Relaxed point defects in Sc2MgC (R-3m)

Each is one defect in a periodic cell, named by the atoms that it adds and removes. Nearby atoms may have rearranged, and its site needn't be the most stable one. Unless it was free, the lattice is the bulk crystal's, which may come from another functional.

O in place of one C atom (C17Mg18OSc36, net moment 0.5 μB), relaxed in r2SCAN:
72
Lattice="4.9756 8.6179 0 4.9756 -8.6179 0 0 -1.9151 -16.1899" pbc="T T T"
Sc 4.977 -6.703 -13.364
Sc 3.32 -3.83 -13.367
Sc 6.636 -3.83 -13.367
Sc 1.662 -0.957 -13.367
Sc 4.978 -0.958 -13.369
Sc 8.294 -0.958 -13.367
Sc 3.319 1.915 -13.368
Sc 6.636 1.915 -13.368
Sc 4.978 4.788 -13.365
C 4.979 -8.618 -12.142
C 3.318 -5.746 -12.142
C 6.636 -5.746 -12.141
C 1.661 -2.873 -12.142
C 4.978 -2.873 -12.142
C 8.295 -2.873 -12.142
C 3.32 0 -12.142
C 6.637 0 -12.142
C 4.977 2.872 -12.142
Sc 4.977 -4.787 -10.914
Sc 3.32 -1.916 -10.916
Sc 6.636 -1.916 -10.917
Sc 1.661 0.957 -10.915
Sc 4.978 0.957 -10.919
Sc 8.295 0.957 -10.916
Sc 3.318 3.83 -10.916
Sc 6.637 3.83 -10.916
Sc 4.978 6.703 -10.918
Mg 4.979 -6.701 -8.082
Mg 3.32 -3.828 -8.082
Mg 6.637 -3.828 -8.083
Mg 1.652 -0.961 -8.071
Mg 4.979 -0.958 -8.091
Mg 8.307 -0.961 -8.071
Mg 3.318 1.919 -8.09
Mg 6.64 1.919 -8.09
Mg 4.979 4.802 -8.071
Sc 4.98 -8.596 -5.277
Sc 3.331 -5.736 -5.269
Sc 6.63 -5.736 -5.27
Sc 1.678 -2.878 -5.277
Sc 4.98 -2.879 -5.27
Sc 8.281 -2.878 -5.277
Sc 3.318 0.002 -5.285
Sc 6.643 0.002 -5.284
Sc 4.981 2.881 -5.285
C 4.981 0.962 -4.056
C 4.981 -4.783 -4.035
C 3.284 -1.911 -4.046
C 6.676 -1.911 -4.046
C 1.645 0.929 -4.046
C 8.316 0.93 -4.045
C 3.341 3.865 -4.046
C 6.621 3.866 -4.045
O 4.98 6.707 -4.046
Sc 4.981 -6.703 -2.807
Sc 3.318 -3.824 -2.807
Sc 6.643 -3.824 -2.807
Sc 1.678 -0.945 -2.815
Sc 4.98 -0.944 -2.822
Sc 8.281 -0.945 -2.815
Sc 3.331 1.914 -2.822
Sc 6.63 1.914 -2.822
Sc 4.98 4.773 -2.815
Mg 3.318 -5.744 -0.002
Mg 1.652 -2.864 -0.022
Mg 4.979 -2.867 -0.002
Mg 0.004 -0.009 -0.021
Mg 3.32 0.002 -0.01
Mg 6.637 0.002 -0.01
Mg 1.665 2.873 -0.002
Mg 4.979 2.874 -0.01
Mg 3.332 5.754 -0.021
